Relaxed structures: Mg0.3125Zn0.6875O/Mg0.25Cd0.125Zn0.625O on GaN(10−10)

Each layer is strained to the substrate's lattice, and an alloy is one quasirandom cell.

A superlattice of the two layers (Cd4Mg18O64Zn42), relaxed in r2SCAN:
128
Lattice="10.362 0 0 0 6.364 0 0 0 23.0059" pbc="T T T"
O 0.643 1.58 0.904
O 5.887 1.567 0.886
Zn 9.038 1.579 0.886
O 0.727 4.783 0.932
Zn 9.119 4.761 0.949
Zn 3.89 1.565 0.975
Mg 3.803 4.778 1.003
O 5.749 4.787 1.144
Mg 1.272 0.024 1.899
Zn 1.274 3.156 1.897
O 3.25 3.158 1.933
Zn 6.439 3.15 1.941
O 8.426 3.171 1.882
O 8.418 6.351 1.886
O 3.225 0.003 1.966
Mg 6.454 0.024 1.965
Zn 3.863 0.01 3.815
O 5.844 0.018 3.811
O 0.661 3.178 3.771
Zn 3.858 3.161 3.805
O 5.84 3.159 3.814
Zn 9.048 3.172 3.753
O 0.666 6.363 3.756
Zn 9.059 6.355 3.756
Mg 1.247 1.582 4.729
Mg 1.253 4.778 4.725
O 8.435 4.766 4.741
O 3.208 1.587 4.787
Zn 6.469 1.581 4.808
O 8.449 1.582 4.752
O 3.218 4.765 4.759
Zn 6.449 4.776 4.761
O 0.684 1.603 6.604
Mg 3.854 1.579 6.624
O 5.812 1.607 6.647
Zn 9.076 1.587 6.623
O 0.666 4.761 6.593
Zn 3.858 4.763 6.622
O 5.841 4.762 6.628
Zn 9.055 4.775 6.615
Zn 6.445 0.006 7.581
O 8.426 0.001 7.592
Mg 1.259 3.19 7.59
O 3.223 3.163 7.566
Mg 6.463 3.182 7.582
O 8.421 3.179 7.584
Zn 1.262 6.355 7.587
O 3.246 6.362 7.587
O 0.662 3.181 9.444
Zn 3.864 3.184 9.423
O 5.842 3.178 9.428
Zn 9.057 3.178 9.446
O 0.658 0.002 9.463
O 5.833 0.007 9.454
Zn 9.046 0.005 9.456
Zn 3.851 6.357 9.462
Mg 1.246 1.598 10.42
O 3.213 1.607 10.395
Zn 6.447 1.603 10.431
O 8.429 1.596 10.449
Mg 1.238 4.767 10.419
O 3.203 4.753 10.394
Zn 6.455 4.765 10.402
O 8.436 4.769 10.437
Zn 3.857 4.737 12.248
O 0.658 1.615 12.29
Zn 3.859 1.631 12.251
O 5.842 1.6 12.304
Zn 9.052 1.617 12.317
Zn 9.051 4.747 12.305
O 0.656 4.751 12.287
O 5.835 4.772 12.257
O 3.127 0.001 13.044
Mg 1.186 0 13.244
Zn 6.522 6.351 13.207
Mg 1.261 3.185 13.276
O 3.228 3.185 13.309
Zn 6.436 3.205 13.291
O 8.424 3.184 13.342
O 8.508 6.361 13.305
Cd 3.825 0.004 15.075
O 5.745 3.321 15.111
O 6.002 6.255 15.068
O 0.721 3.197 15.16
Mg 3.798 3.202 15.195
Zn 9.116 3.205 15.194
Zn 9.099 6.329 15.193
O 0.732 6.353 15.161
Zn 1.225 1.597 16.222
Cd 6.489 1.631 16.222
O 8.676 1.585 16.221
Zn 1.254 4.771 16.241
Mg 6.488 4.767 16.175
O 8.449 4.759 16.211
O 3.215 1.694 16.268
O 3.215 4.692 16.283
O 0.699 1.572 18.12
Zn 3.812 1.575 18.125
Zn 9.096 1.567 18.135
O 0.643 4.791 18.106
Zn 3.897 4.8 18.104
O 5.894 4.789 18.06
Zn 9.041 4.79 18.089
O 5.783 1.602 18.255
O 3.156 3.212 18.964
Mg 1.219 3.192 19.062
Zn 6.517 3.214 19.091
O 8.508 3.179 19.111
Mg 1.285 6.352 19.079
O 8.435 6.359 19.135
O 3.242 6.348 19.153
Zn 6.442 6.356 19.154
O 0.734 0.008 20.963
Mg 3.808 0.005 21.038
Zn 9.127 0.015 20.992
O 5.759 0.113 20.974
O 6.019 3.108 20.953
O 0.739 3.174 20.979
Cd 3.84 3.182 20.992
Zn 9.103 3.15 21.005
Zn 1.257 1.586 22.043
Mg 6.495 1.582 22.011
O 8.459 1.569 22.007
Zn 1.251 4.779 22.032
O 8.695 4.771 22.034
Cd 6.513 4.824 22.14
O 3.214 1.475 22.154
O 3.232 4.893 22.157
